Relaxed structures: amorphous SiO2/HfO2 with an oxide layer of 50% Eu and 50% Ho

Each slab has the added oxide between SiO2 below and HfO2 above. Learned potentials melted, quenched and relaxed it. DFT then relaxed only its middle, for up to 12 steps.

A slab (Eu4Hf24Ho4O108Si24), relaxed in r2SCAN:
164
Lattice="10.5 0 0 0 10.5 0 0 0 29" pbc="T T F"
O 8.34 2.939 5.147
O 9.342 5.638 5.386
O 2.795 9.296 5.577
O 4.373 0.968 5.735
O 0.444 3.66 5.745
O 0.24 7.899 5.711
Si 9.357 4.074 5.833
O 2.63 5.498 5.852
O 7.881 7.636 6.108
O 5.598 9.187 6.157
O 5.832 3.13 6.276
Si 9.432 7.019 6.254
Si 4.148 9.952 6.283
O 2.979 3.093 6.352
O 5.072 6.774 6.445
Si 1.805 4.212 6.477
Si 1.552 8.604 6.45
Si 4.413 2.364 6.583
Si 7.42 2.819 6.555
Si 6.339 7.835 6.722
Si 3.541 6.37 6.9
O 8.438 3.956 7.231
O 2.469 7.542 7.315
O 0.802 9.751 7.314
O 7.462 1.465 7.489
O 9.897 6.681 7.794
O 1.189 4.68 7.934
O 3.784 10.035 7.875
O 4.423 2.023 8.172
O 3.766 5.393 8.175
O 6.7 7.83 8.299
O 9.77 1.144 8.539
Si 0.62 0.262 8.553
O 1.883 1.278 8.553
Si 3.447 0.871 8.737
Si 0.252 5.694 8.795
Si 8.202 1.289 8.943
O 7.542 10.387 9.459
O 1.249 6.68 9.649
Si 4.276 5.296 9.728
Si 6.535 7.263 9.822
O 9.79 5.047 9.891
O 0.441 9.829 9.932
O 5.303 4.132 10.044
O 5.034 6.726 10.008
O 7.944 2.357 10.099
O 3.826 0.546 10.233
O 7.617 6.145 10.322
O 3.031 5.22 10.79
O 6.668 8.452 10.938
O 9.593 7.659 11.044
Si 7.283 9.929 10.969
Si 9.239 6.028 11.106
Si 1.862 6.293 11.107
Ho 7.048 3.928 11.157
Si 10.177 9.17 11.2
Si 4.412 0.575 11.69
O 8.794 9.991 11.663
O 6.079 0.302 11.752
O 2.58 7.555 11.858
O 0.61 5.811 12.016
O 8.674 5.065 12.286
O 4.042 1.951 12.411
O 3.677 9.805 12.425
O 0.753 9.263 12.489
Si 2.351 8.837 12.809
O 6.261 3.085 13.121
Si 4.84 2.487 13.753
Ho 7.539 1.37 13.999
Eu 10.291 5.101 14.044
O 9.675 0.867 14.084
O 7.379 9.759 14.083
Eu 5.295 9.213 14.208
O 0.802 3.049 14.304
O 9.168 6.979 14.359
O 2.697 8.617 14.366
O 5.352 1.097 14.486
O 1.897 0.689 14.567
Ho 9.397 9.063 14.565
Si 0.501 1.514 14.708
O 3.982 3.3 14.821
O 8.524 4.32 15.261
O 5.641 7.581 15.696
Eu 7.641 6.559 15.919
O 7.322 2.022 16.063
Ho 2.187 3.283 16.105
O 0.528 9.06 16.126
Hf 2.352 9.888 16.075
O 4.489 9.866 16.132
O 0.918 5.101 16.248
O 0.382 1.547 16.351
O 8.473 8.548 16.445
Si 7.897 3.471 16.459
O 6.648 4.379 17.028
Eu 5.205 1.375 17.16
O 2.879 0.955 17.417
Hf 4.944 8.325 17.449
O 8.977 3.379 17.738
O 3.96 3.478 17.806
O 9.025 6.425 17.788
O 3.872 6.498 17.801
Hf 9.951 8.63 17.786
O 2.946 8.835 17.799
O 8.971 0.069 17.959
O 1.101 3.244 18.106
Hf 0.199 5.173 18.103
Hf 5.172 5.066 18.313
O 6.348 6.963 18.261
O 6.013 9.853 18.348
Hf 0.063 1.4 18.357
O 0.825 7.186 18.51
O 0.803 10.009 18.685
O 6.723 1.831 18.932
Hf 2.636 6.904 19.343
Hf 7.635 10.498 19.347
Hf 2.726 10.424 19.351
Hf 2.655 3.217 19.465
Hf 7.906 3.304 19.519
O 1.65 5.101 19.517
Hf 7.903 6.589 19.454
O 6.686 4.88 19.683
O 8.678 8.527 19.672
O 1.474 1.559 19.826
O 3.975 1.515 19.881
O 9.145 1.645 19.936
O 9.259 5 19.899
O 4.033 5.042 19.968
O 3.759 8.566 19.999
O 7.977 3.304 21.55
O 7.978 6.803 21.549
O 2.725 3.304 21.559
O 2.726 6.803 21.561
O 2.725 10.305 21.56
O 7.976 10.305 21.55
O 0.005 6.801 21.748
O 0.004 3.301 21.75
O 5.251 3.299 21.755
O 5.252 6.798 21.753
O 0.003 10.299 21.751
O 5.251 10.299 21.755
Hf 4.138 1.55 22.047
Hf 9.39 1.55 22.035
Hf 4.138 5.049 22.046
Hf 9.39 5.05 22.034
Hf 4.139 8.549 22.045
Hf 9.391 8.549 22.034
Hf 1.473 3.299 23.142
Hf 6.727 3.298 23.137
Hf 1.473 6.799 23.142
Hf 6.727 6.798 23.136
Hf 1.473 10.298 23.143
Hf 6.727 10.298 23.137
O 2.768 1.553 23.519
O 8.02 1.552 23.507
O 2.767 5.05 23.518
O 8.02 5.051 23.505
O 2.768 8.552 23.516
O 8.019 8.551 23.504
O 0.327 1.549 23.563
O 5.58 1.548 23.568
O 5.58 5.049 23.567
O 0.326 5.051 23.564
O 0.326 8.548 23.564
O 5.58 8.548 23.568

A slab (Eu4Hf24Ho4O108Si24), relaxed in r2SCAN:
164
Lattice="10.5 0 0 0 10.5 0 0 0 29" pbc="T T F"
O 9.453 3.037 5.141
O 6.88 1.986 5.152
O 0.9 5.006 5.245
O 8.8 5.603 5.366
O 7.811 8.13 5.387
O 8.746 0.333 5.524
O 3.539 5.602 5.543
O 6.226 5.941 5.645
Si 8.409 1.913 5.727
O 4.389 0.881 5.804
Si 9.922 4.499 5.761
O 1.839 7.519 5.755
O 4.967 3.49 5.85
Si 2.026 5.938 6.008
Si 7.684 6.596 5.988
Si 5.539 1.998 6.074
O 10.185 8.838 6.074
Si 8.664 9.329 6.135
O 2.057 10.131 6.056
Si 4.941 5.082 6.161
Si 1.22 8.806 6.498
Si 3.386 0.126 6.845
O 8.416 2.32 7.298
O 10.035 4.465 7.39
O 3.985 9.291 7.531
O 5.978 1.661 7.62
O 1.813 5.718 7.609
O 7.998 6.759 7.602
O 8.048 9.364 7.655
O 4.933 5.23 7.765
O 3.024 1.074 8.089
O 1.264 8.725 8.12
O 1.68 3.224 8.187
Si 0.859 4.606 8.304
O 5.887 7.891 8.314
Si 7.259 2.281 8.414
Si 7.469 8.053 8.454
Si 4.512 8.521 8.832
Si 2.843 2.398 8.934
O 6.743 3.707 9.021
Si 5.269 4.401 9.089
O 4.178 3.224 9.151
O 3.614 7.377 9.525
O 7.91 1.417 9.61
Si 0.738 9.111 9.643
O 9.89 10.035 9.624
O 0.687 4.926 9.859
O 4.555 9.825 9.895
O 7.842 7.927 9.986
O 2.661 1.696 10.399
O 5.045 5.31 10.391
O 1.958 9.857 10.419
Si 8.841 0.447 10.544
Si 3.352 0.112 10.662
O 0.525 7.874 10.677
Si 4.106 6.573 10.871
Si 1.204 5.179 11.357
O 2.705 5.934 11.537
O 9.869 1.187 11.58
O 7.752 10.306 11.599
O 4.976 7.469 11.838
Ho 7.148 8.006 11.948
O 3.788 0.43 12.162
O 1.524 3.877 12.238
O 0.034 5.953 12.156
Si 0.069 7.584 12.239
Eu 1.431 1.637 12.515
O 9.286 8.458 12.604
Eu 5.444 1.473 13.247
O 7.47 6.281 13.226
Ho 9.127 0.104 13.447
O 1.124 7.737 13.506
O 6.124 3.499 13.601
O 1.125 10.272 13.553
O 3.169 2.512 13.939
Eu 2.776 4.779 13.972
O 6.938 0.052 14.245
O 10.197 2.039 14.201
Hf 7.278 4.827 14.404
Si 1.02 9.017 14.552
O 9.972 9.331 15.122
O 5.127 8.078 15.213
O 4.593 0.91 15.317
Si 3.354 1.992 15.513
O 1.21 4.384 15.459
Hf 5.902 9.804 15.748
O 8.64 4.106 15.756
O 3.676 5.921 15.81
O 1.91 8.711 15.843
Hf 10.218 2.933 15.871
O 6.32 5.689 15.954
Si 5.053 6.737 16.125
O 2.027 1.358 16.173
O 3.675 3.363 16.325
O 7.506 8.79 16.506
O 8.876 1.301 16.757
Hf 9.348 9.73 16.989
Hf 2.399 4.741 17.185
O 5.304 7.232 17.689
O 10.115 7.928 17.677
O 5.908 10.466 17.676
O 6.241 3.042 17.846
O 1.007 3.156 17.765
Hf 1.588 8.519 17.84
O 0.511 10.342 17.826
Ho 7.579 4.867 18.003
O 2.243 6.604 17.995
Hf 1.883 1.214 18.257
Hf 7.463 1.455 18.322
O 9.686 5.078 18.31
O 2.935 9.862 18.429
Hf 7.002 8.421 18.479
O 3.595 4.544 18.803
O 8.216 10.019 18.75
O 3.604 1.847 19.09
O 8.536 2.936 19.067
O 8.066 6.913 19.081
Hf 5.007 3.272 19.44
Hf 10.115 6.764 19.43
Hf 10.383 3.469 19.522
Eu 4.104 6.592 19.538
Ho 4.638 10.461 19.503
O 0.876 1.743 19.932
O 5.996 5.031 19.869
O 1.014 8.191 19.882
O 6.182 1.551 19.987
O 5.713 8.535 19.967
O 0.837 5.154 20.084
O 4.822 3.31 21.639
O 10.071 3.305 21.631
O 4.822 6.81 21.638
O 10.069 6.808 21.631
O 4.823 10.312 21.639
O 10.072 10.31 21.635
O 2.102 3.311 21.826
O 7.35 3.312 21.833
O 2.101 6.809 21.831
O 7.351 6.813 21.838
O 2.102 10.309 21.83
O 7.352 10.314 21.833
Hf 0.987 1.559 22.112
Hf 6.236 1.563 22.122
Hf 0.989 5.058 22.113
Hf 6.239 5.062 22.123
Hf 0.989 8.559 22.114
Hf 6.239 8.564 22.121
Hf 3.572 3.309 23.222
Hf 8.826 3.309 23.22
Hf 3.575 6.809 23.223
Hf 8.829 6.81 23.223
Hf 3.574 10.309 23.222
Hf 8.826 10.312 23.222
O 2.429 1.562 23.638
O 4.872 1.56 23.599
O 7.681 1.563 23.647
O 10.124 1.56 23.591
O 2.43 5.059 23.643
O 4.873 5.061 23.597
O 7.683 5.061 23.649
O 10.124 5.058 23.588
O 2.43 8.56 23.644
O 4.873 8.559 23.594
O 7.683 8.566 23.648
O 10.125 8.555 23.59

A slab (Eu4Hf24Ho4O108Si24), relaxed in r2SCAN:
164
Lattice="10.5 0 0 0 10.5 0 0 0 30" pbc="T T F"
O 8.882 0.385 5.342
O 0.942 1.291 5.435
O 3.593 0.827 5.569
O 0.524 9.231 5.565
O 6.196 0.616 5.654
O 0.556 6.672 5.796
Si 10.387 0.167 5.922
O 7.774 2.646 6.135
O 2.601 3.229 6.077
Si 7.65 1.052 6.188
Si 2.325 1.642 6.178
O 9.667 4.363 6.293
O 2.803 8.039 6.301
Si 1.197 8.036 6.417
O 5.389 7.23 6.484
Si 4.857 0.524 6.553
O 7.023 5.058 6.558
Si 8.195 3.984 6.914
O 4.294 5.002 6.889
Si 0.125 5.529 6.863
Si 5.708 5.776 7.146
Si 4.173 8.086 7.162
Si 2.924 4.26 7.292
O 4.696 9.592 7.254
O 10.269 0.291 7.532
O 1.544 5.079 7.523
O 7.701 0.554 7.74
O 2.305 1.253 7.781
O 4.858 1.587 7.811
O 9.619 6.216 7.957
O 0.794 8.129 8.015
O 8.791 8.791 8.437
Si 8.999 10.402 8.442
O 8.339 3.732 8.511
Si 3.509 1.893 8.688
O 3.242 3.494 8.697
O 5.988 5.991 8.733
O 3.883 7.493 8.655
Si 9.894 7.629 8.693
Si 4.915 6.752 9.684
O 9.332 0.388 9.936
O 3.4 1.216 10.121
Si 8.764 4.114 10.084
O 10.403 4.215 10.141
O 10.092 7.45 10.257
O 5.818 7.775 10.535
O 4.09 5.837 10.725
O 3.821 9.316 10.743
O 8.401 5.543 10.839
O 1.262 10.095 10.841
O 4.795 3.297 10.914
O 0.761 1.982 10.991
Si 2.812 0.038 11.072
Si 10.472 0.575 11.078
O 8.251 2.913 11.06
Si 0.744 3.544 11.335
O 2.221 4.162 11.439
Si 3.819 4.415 11.442
Si 5.281 9.021 11.38
Si 9.186 6.858 11.463
Eu 6.314 1.982 11.633
O 6.326 10.199 11.586
O 8.167 7.925 12.045
O 9.665 0.492 12.483
O 3.139 0.472 12.603
O 10.358 6.676 12.633
O 0.17 3.702 12.864
O 4.839 8.527 12.927
O 3.981 4.514 13.124
O 6.555 3.62 13.197
O 1.793 8.613 13.34
Ho 8.191 9.53 13.337
Ho 8.955 2.477 13.579
O 7.249 1.062 13.704
O 5.797 6.146 13.783
Si 0.605 7.604 13.761
Si 5.453 4.545 13.892
Hf 3.26 9.701 14.107
Si 5.407 7.632 14.182
Ho 1.764 4.362 14.291
O 9.997 8.491 14.636
O 6.763 8.322 14.693
O 1.319 6.532 14.764
O 4.794 0.465 15.041
O 10.127 1.612 15.149
O 2.864 2.822 15.199
O 4.194 7.981 15.233
O 5.41 4.265 15.481
Hf 6.689 1.1 15.608
O 2.187 10.495 15.57
O 7.788 2.889 15.741
O 8.392 6.251 15.845
O 7.931 10.096 15.965
O 0.577 4.45 16.104
Eu 10.423 10.164 16.237
Hf 3.393 1.427 16.332
Hf 7.127 4.892 16.395
Hf 7.473 8.061 16.616
Eu 0.237 6.479 16.728
Eu 9.856 2.864 16.914
O 6.114 6.519 17.086
O 5.454 1.396 17.38
Ho 4.216 7.633 17.453
O 2.363 6.533 17.841
O 9.121 8.011 17.752
O 9.473 0.914 17.921
O 2.243 2.075 17.877
O 8.317 4.37 17.914
O 6.133 8.969 17.891
O 0.981 9.316 18.027
O 3.623 9.777 17.956
Hf 5.234 10.498 18.759
O 0.067 5.935 19.227
O 0.107 3.108 19.452
Hf 2.116 9.646 19.522
Hf 2.093 2.522 19.744
Hf 9.104 4.534 19.696
Hf 9.494 1.127 19.829
Hf 2.047 6.348 19.771
O 3.526 7.909 19.803
Hf 9.452 7.922 19.751
O 3.67 0.954 19.887
O 2.912 4.453 20.002
O 8.071 2.675 20.099
O 8.085 6.329 20.081
O 8.472 9.758 20.063
O 0.979 0.76 20.197
O 0.914 8.094 20.322
O 5.576 9.829 20.867
O 5.404 2.765 21.203
O 5.396 6.202 21.194
Hf 4.396 4.484 21.737
O 8.835 4.499 21.716
Hf 4.407 7.96 21.747
O 8.828 7.978 21.745
Hf 4.452 1.013 21.824
O 8.799 0.991 21.789
O 2.959 2.631 21.785
O 2.961 6.315 21.785
O 3.1 9.71 21.8
Hf 7.359 2.738 22.048
Hf 7.358 6.242 22.047
Hf 7.359 9.739 22.051
O 6.468 0.989 22.673
O 0.444 2.729 22.704
O 6.47 4.49 22.666
O 0.443 6.235 22.707
O 6.468 7.989 22.674
O 0.442 9.733 22.716
Hf 9.88 0.987 23.42
Hf 9.882 4.488 23.408
Hf 9.88 7.988 23.416
O 3.521 0.985 23.594
Hf 2.194 2.734 23.641
O 3.523 4.489 23.592
Hf 2.195 6.236 23.643
O 3.525 7.988 23.604
Hf 2.195 9.733 23.646
O 8.666 2.737 23.767
O 8.664 6.231 23.763
O 8.664 9.733 23.773
O 1.155 0.988 24.489
O 1.155 4.482 24.48
O 1.154 7.982 24.488

A slab (Eu4Hf24Ho4O108Si24), relaxed in r2SCAN:
164
Lattice="10.5 0 0 0 10.5 0 0 0 29" pbc="T T F"
O 8.595 2.858 5.207
O 0.786 3.398 5.383
O 10.207 0.818 5.471
O 5.875 2.416 5.528
O 2.65 5.409 5.545
O 3.262 2.797 5.681
O 1.741 9.798 5.747
Si 10.053 2.413 5.809
O 3.583 8.041 5.755
O 4.184 0.282 5.967
Si 7.246 3.088 6.108
Si 2.167 3.931 6.086
Si 4.482 1.883 6.212
O 9.866 8.601 6.165
O 5.073 6.066 6.319
Si 3.209 9.513 6.342
Si 0.245 10.005 6.281
O 7.181 4.684 6.39
Si 3.532 6.531 6.359
O 7.477 7.368 6.356
Si 6.567 6.095 6.893
Si 8.673 8.107 7.189
O 10.048 2.59 7.419
O 7.49 2.323 7.517
O 2.063 4.099 7.721
O 4.572 2.184 7.801
O 2.935 6.519 7.879
O 3.147 9.309 7.945
O 0.291 10.341 7.871
O 8.343 9.506 7.984
Si 8.811 2.454 8.439
O 6.499 6.269 8.514
O 8.938 7.068 8.458
Si 2.335 5.307 8.791
Si 9.527 10.202 8.881
O 8.965 1.125 9.316
Si 4.743 1.79 9.338
O 0.866 5.747 9.432
Si 7.797 6.698 9.529
Si 3.214 9.691 9.503
O 3.487 0.789 9.685
O 6.046 0.864 9.65
O 8.672 3.513 9.667
O 5.012 3.232 10.076
O 3.023 4.749 10.118
O 4.311 8.676 10.174
O 1.832 9.335 10.19
O 9.834 9.491 10.297
O 7.2 7.914 10.37
O 5.115 6.043 10.641
O 8.851 5.977 10.614
Si 0.031 5.984 10.804
Si 4.444 4.55 10.856
Si 8.71 2.907 11.202
Si 4.503 7.465 11.222
Si 0.619 9.067 11.21
Si 6.316 0.832 11.257
O 0.422 7.445 11.435
O 7.345 2.068 11.551
O 10.106 2.251 11.639
O 7.105 10.063 11.78
Si 7.134 8.474 11.899
O 4.96 1.19 12.011
O 0.293 5.056 12.11
O 3.285 7.063 12.188
O 5.62 7.952 12.346
O 8.407 3.995 12.385
O 4.578 4.271 12.441
O 1 9.565 12.682
O 8.2 7.984 12.931
Hf 0.15 3.243 13.298
Ho 6.467 3.435 13.268
Ho 8.759 6.001 13.436
Eu 3.617 1.306 13.757
Eu 1.698 7.675 13.786
O 2.002 2.905 13.943
O 6.706 5.481 13.919
Eu 4.681 6.361 13.978
O 5.961 1.181 14.505
O 9.992 1.895 14.666
O 9.738 4.423 14.651
O 3.717 8.29 14.734
O 2.672 5.644 14.792
O 10.213 7.086 14.808
O 4.439 3.043 15.179
O 2.644 0.375 15.474
O 7.127 3.226 15.502
Si 5.804 2.267 15.723
Hf 2.525 3.973 15.725
O 9.311 9.352 15.898
Ho 0.425 0.445 16.048
O 1.285 8.712 16.047
Hf 9.131 3.175 16.115
Si 10.26 8.036 16.113
Ho 7.32 10.213 16.292
Hf 3.399 9.222 16.46
O 0.772 3.49 16.803
O 5.47 8.925 16.906
O 8.897 1.313 16.991
O 5.893 1.399 17.031
O 3.528 4.307 17.322
O 9.976 7.365 17.543
O 3.394 7.649 17.824
O 8.951 4.058 17.904
O 3.455 0.161 18.059
O 0.524 0.534 18.241
O 7.57 9.934 18.369
Hf 5.387 7.668 18.56
O 7.189 6.94 18.73
Hf 0.499 3.94 18.849
O 5.913 4.253 18.83
Eu 5.626 0.597 19.051
Hf 9.069 0.648 19.052
O 2.056 2.738 19.22
Hf 3.856 4.086 19.213
O 1.796 5.435 19.261
Hf 8.967 7.476 19.253
Hf 2.153 0.579 19.41
O 7.448 1.955 19.423
Hf 7.674 3.87 19.442
Hf 2.482 7.288 19.564
O 4.361 6.144 19.739
O 1.865 9.126 19.746
O 9.928 2.465 19.841
O 9.689 5.691 19.84
O 4.96 9.056 19.834
O 4.504 2.28 19.902
O 9.623 9.295 19.86
O 3.282 0.539 21.448
O 8.532 0.545 21.442
O 3.278 4.043 21.446
O 8.527 4.045 21.443
O 3.28 7.543 21.449
O 8.53 7.536 21.446
O 0.557 0.538 21.644
O 5.809 0.539 21.635
O 0.555 4.039 21.648
O 5.805 4.039 21.636
O 0.557 7.533 21.647
O 5.807 7.54 21.637
Hf 4.691 2.288 21.927
Hf 9.943 2.288 21.93
Hf 4.691 5.789 21.926
Hf 9.941 5.786 21.936
Hf 4.691 9.29 21.93
Hf 9.944 9.286 21.929
Hf 2.028 0.536 23.033
Hf 7.278 0.539 23.025
Hf 2.029 4.037 23.034
Hf 7.275 4.038 23.027
Hf 2.029 7.535 23.036
Hf 7.276 7.538 23.028
O 3.322 2.288 23.399
O 8.57 2.291 23.398
O 3.325 5.789 23.402
O 8.57 5.788 23.407
O 3.322 9.291 23.405
O 8.57 9.292 23.396
O 0.88 2.287 23.46
O 6.128 2.289 23.453
O 0.882 5.786 23.466
O 6.129 5.789 23.451
O 0.88 9.285 23.459
O 6.13 9.289 23.454

A slab (Eu4Hf24Ho4O108Si24), relaxed in r2SCAN:
164
Lattice="10.5 0 0 0 10.5 0 0 0 29" pbc="T T F"
O 2.804 2.815 5.311
O 8.186 3.61 5.292
O 4.209 0.537 5.522
O 5.684 2.677 5.458
O 9.304 6.249 5.549
O 0.268 4.088 5.632
O 7.726 0.898 5.676
O 0.856 7.983 5.734
Si 4.201 2.12 5.884
Si 7.235 2.443 5.967
Si 9.264 4.665 5.965
O 3.549 8.567 6.042
O 8.827 8.846 5.975
O 6.186 9.282 5.955
Si 1.425 3.113 6.203
Si 9.853 7.605 6.285
Si 4.667 9.713 6.343
Si 7.643 9.903 6.368
O 0.707 1.694 6.596
Si 2.077 8.446 6.717
O 1.689 9.894 7.322
O 4.124 2.274 7.49
O 8.797 4.752 7.52
O 7.365 2.613 7.589
O 1.978 3.761 7.588
Si 0.971 0.713 7.879
O 2.145 7.383 7.95
O 10.065 7.369 7.911
O 4.688 10.034 7.931
O 7.71 10.076 7.978
Si 2.926 2.761 8.457
Si 7.881 3.848 8.507
O 10.11 0.345 8.642
O 1.993 1.491 8.887
Si 0.854 7.152 8.914
Si 8.659 0.044 9.213
Si 5.36 9.538 9.288
O 6.667 4.435 9.369
O 0.74 5.581 9.395
O 9.137 3.729 9.605
O 5.769 8.084 9.684
O 3.376 3.574 9.76
O 8.143 1.271 10.08
O 0.597 8.048 10.218
O 8.723 9.259 10.197
Si 10.37 4.543 10.306
O 5.61 0.012 10.475
O 0.754 3.357 10.999
Si 6.598 4.416 11.016
Si 9.929 8.67 11.174
Si 3.631 3.836 11.341
O 5.084 4.491 11.454
O 7.256 3.071 11.599
O 9.831 5.392 11.57
O 7.274 5.765 11.608
Si 8.016 1.651 11.68
Ho 6.666 8.887 11.68
O 8.856 7.721 12.01
O 3.679 2.384 12.058
O 0.115 9.665 12.149
O 2.736 4.941 12.155
O 7.514 0.299 12.435
O 9.464 1.924 12.383
Si 8.662 6.116 12.396
Si 0.357 2.769 12.475
O 1.406 1.545 12.864
Si 3.031 1.388 13.141
O 3.297 10.313 13.053
O 4.4 6.813 13.157
Si 3.25 5.718 13.537
O 5.667 9.25 13.538
O 0.382 3.759 13.697
O 6.335 2.145 13.934
O 8.552 5.985 13.953
Hf 3.681 8.532 13.966
Eu 0.121 10.458 14.158
O 2.226 6.808 14.274
Hf 6.582 0.353 14.478
O 3.524 4.549 14.625
O 3.347 1.864 14.679
O 1.769 9.128 14.997
O 8.522 0.022 15.078
Ho 1.632 3.502 15.38
Eu 5.269 3.214 15.469
O 0.952 1.347 15.755
O 9.835 8.385 15.811
O 4.19 8.809 15.796
Eu 7.925 6.386 16.005
Hf 1.099 7.339 16.033
O 0.614 5.412 16.083
Ho 2.867 0.133 16.198
O 5.797 0.981 16.229
O 7.247 8.596 16.24
O 6.193 5.099 16.258
Si 8.639 9.417 16.303
O 1.631 3.374 17.625
Ho 5.311 8.451 17.64
O 9.053 10.25 17.626
O 4.307 3.151 17.803
O 9.307 6.329 17.764
O 4.14 0 17.928
O 6.765 3.112 17.915
O 9.521 3.377 17.935
O 4.228 6.44 17.858
O 1.57 7.04 17.932
Eu 0.274 1.429 17.956
O 1.641 10.045 17.958
Hf 0.3 4.945 18.148
Hf 5.665 1.386 18.34
Hf 5.669 4.97 18.251
O 6.737 6.87 18.272
O 6.507 9.917 18.671
Hf 2.912 3.241 19.345
Hf 8.165 3.193 19.436
Hf 2.988 6.589 19.362
Hf 8.295 6.585 19.48
Hf 8.217 10.282 19.54
Hf 2.898 10.381 19.465
O 1.795 1.595 19.598
O 1.754 4.955 19.582
O 7.06 4.887 19.717
O 7.049 1.516 19.796
O 3.826 8.458 19.777
O 9.494 1.393 19.896
O 4.286 1.504 19.933
O 4.27 4.913 19.903
O 9.58 4.988 19.948
O 9.084 8.442 19.932
O 3.022 3.196 21.578
O 8.272 3.204 21.581
O 3.027 6.701 21.577
O 8.275 6.7 21.583
O 3.025 10.207 21.582
O 8.276 10.2 21.582
O 0.3 3.201 21.778
O 5.55 3.199 21.775
O 0.303 6.699 21.771
O 5.553 6.702 21.779
O 0.302 10.2 21.78
O 5.555 10.201 21.773
Hf 4.436 1.449 22.066
Hf 9.688 1.45 22.066
Hf 4.439 4.95 22.061
Hf 9.686 4.95 22.066
Hf 9.688 8.449 22.066
Hf 4.44 8.452 22.063
Hf 1.774 3.199 23.165
Hf 7.021 3.199 23.166
Hf 1.774 6.698 23.161
Hf 7.025 6.699 23.169
Hf 1.774 10.2 23.167
Hf 7.024 10.2 23.165
O 3.067 1.452 23.541
O 8.316 1.452 23.537
O 3.069 4.949 23.531
O 8.318 4.952 23.541
O 8.319 8.45 23.539
O 3.068 8.452 23.533
O 5.874 1.449 23.592
O 0.625 1.451 23.593
O 5.876 4.95 23.59
O 0.627 4.953 23.591
O 0.627 8.447 23.592
O 5.877 8.454 23.593

A slab (Eu4Hf24Ho4O108Si24), relaxed in r2SCAN:
164
Lattice="10.5 0 0 0 10.5 0 0 0 29" pbc="T T F"
O 7.322 1.73 5.146
O 6.641 9.567 5.226
O 9.236 10.458 5.254
O 7.495 7.1 5.412
O 0.609 8.67 5.371
O 7.77 4.581 5.464
O 1.306 0.767 5.614
Si 7.697 0.242 5.698
O 10.034 6.24 5.677
O 4.83 7.526 5.813
O 2.22 6.694 5.871
Si 0.179 10.134 5.909
Si 6.352 8.117 5.958
O 3.028 2.708 6.085
Si 7.357 3.101 6.052
Si 8.454 5.959 6.054
O 4.219 4.967 6.174
Si 0.727 7.261 6.171
Si 3.73 6.478 6.438
O 5.844 3.1 6.67
Si 1.938 1.7 6.786
Si 4.263 3.494 6.841
O 8.655 2.882 6.981
O 7.672 0.173 7.332
O 6.643 8.289 7.54
O 0.143 10.117 7.539
O 0.671 2.4 7.587
O 8.443 6.073 7.687
O 0.541 7.594 7.772
O 2.887 0.908 7.873
O 3.634 6.554 8.036
Si 9.725 2.888 8.168
Si 7.491 9.409 8.341
O 3.903 3.24 8.433
Si 0.024 8.908 8.62
O 10.012 4.357 8.803
O 8.906 8.811 8.763
Si 3.558 1.787 9.106
Si 8.868 5.463 9.101
O 4.931 1.043 9.549
O 9.454 2.093 9.574
Si 3.624 6.284 9.628
O 7.538 4.76 9.668
O 6.872 9.809 9.769
O 4.985 5.484 9.948
O 9.402 6.563 10.128
O 0.531 8.686 10.128
O 2.375 5.38 10.162
O 3.578 7.769 10.293
O 2.655 1.927 10.437
Si 5.841 0.258 10.591
Si 6.32 5.013 10.726
Si 9.986 2.518 11.091
Si 10.248 7.573 11.08
O 0.396 3.885 11.27
O 6.119 3.566 11.413
O 5.114 9.57 11.441
O 2.55 10.002 11.361
Si 1.482 5.093 11.503
Si 3.63 8.807 11.542
O 0.414 1.258 11.569
Si 2.033 1.017 11.676
O 6.655 1.076 11.688
O 6.718 6.159 11.753
O 0.812 6.592 11.837
O 8.656 2.707 11.996
Ho 7.016 8.148 12.028
O 9.23 8.311 12.08
Si 7.048 2.561 12.296
O 2.327 4.839 12.851
O 3.746 8.04 12.916
O 2.513 1.45 13.152
O 6.681 2.73 13.826
O 1.125 8.994 13.897
O 7.294 7.968 13.995
Eu 2.232 7.064 14.186
Ho 2.292 3.265 14.422
Ho 9.574 8.569 14.377
O 0.046 6.719 14.803
O 0.197 3.357 15.101
Eu 2.211 10.405 15.142
O 0.204 0.752 15.425
O 2.485 5.071 15.733
Ho 6.903 6.773 15.722
Si 10.052 2.107 15.939
Eu 6.568 3.341 15.912
O 3.08 1.935 15.989
O 2.932 8.381 15.997
O 8.443 1.892 16.137
O 5.302 5.201 16.052
O 8.453 8.325 16.241
O 8.226 5.046 16.274
Eu 0.244 5.322 16.333
Hf 3.648 5.025 17.424
O 10.281 2.66 17.565
O 2.007 10.423 17.645
O 4.857 3.134 17.677
O 4.515 10.328 17.844
O 7.109 6.82 17.926
O 4.376 6.926 17.859
Hf 3.287 8.701 17.914
O 7.229 10.329 17.861
Hf 3.257 1.625 18.012
O 9.698 6.751 17.979
O 9.731 10.272 17.999
O 7.517 3.324 18.131
O 1.812 6.014 18.135
Hf 8.432 1.41 18.236
Hf 8.424 8.643 18.162
O 2.329 3.503 18.271
Hf 8.286 5.211 18.352
O 1.759 8.494 19.274
Hf 0.692 10.246 19.321
Hf 0.704 3.073 19.373
Hf 5.879 3.279 19.445
Hf 5.69 6.849 19.417
Hf 0.584 6.85 19.399
Hf 5.845 10.296 19.389
O 1.807 1.433 19.598
O 6.947 8.559 19.634
O 6.993 1.505 19.699
O 9.963 4.875 19.694
O 4.458 5.002 19.698
O 4.483 1.6 19.807
O 6.953 5.127 19.793
O 4.44 8.573 19.838
O 9.759 1.58 19.851
O 9.782 8.519 19.859
O 0.396 3.271 21.492
O 5.644 3.276 21.485
O 0.398 6.777 21.491
O 5.646 6.773 21.483
O 0.398 10.273 21.495
O 5.647 10.273 21.485
O 3.115 3.274 21.677
O 8.37 3.275 21.684
O 3.12 6.775 21.684
O 8.368 6.777 21.679
O 3.119 10.277 21.677
O 8.372 10.274 21.685
Hf 4.235 1.526 21.964
Hf 9.487 1.525 21.977
Hf 4.233 5.024 21.966
Hf 9.483 5.027 21.97
Hf 4.235 8.526 21.964
Hf 9.487 8.524 21.975
Hf 1.649 3.273 23.074
Hf 6.896 3.274 23.071
Hf 1.649 6.774 23.075
Hf 6.896 6.774 23.07
Hf 1.654 10.274 23.076
Hf 6.899 10.273 23.071
O 5.603 1.527 23.438
O 0.351 5.029 23.443
O 5.599 5.025 23.442
O 5.603 8.525 23.439
O 0.355 1.526 23.452
O 2.799 1.524 23.494
O 8.044 1.524 23.497
O 2.793 5.02 23.495
O 8.041 5.027 23.494
O 0.357 8.523 23.45
O 2.799 8.527 23.494
O 8.045 8.522 23.498
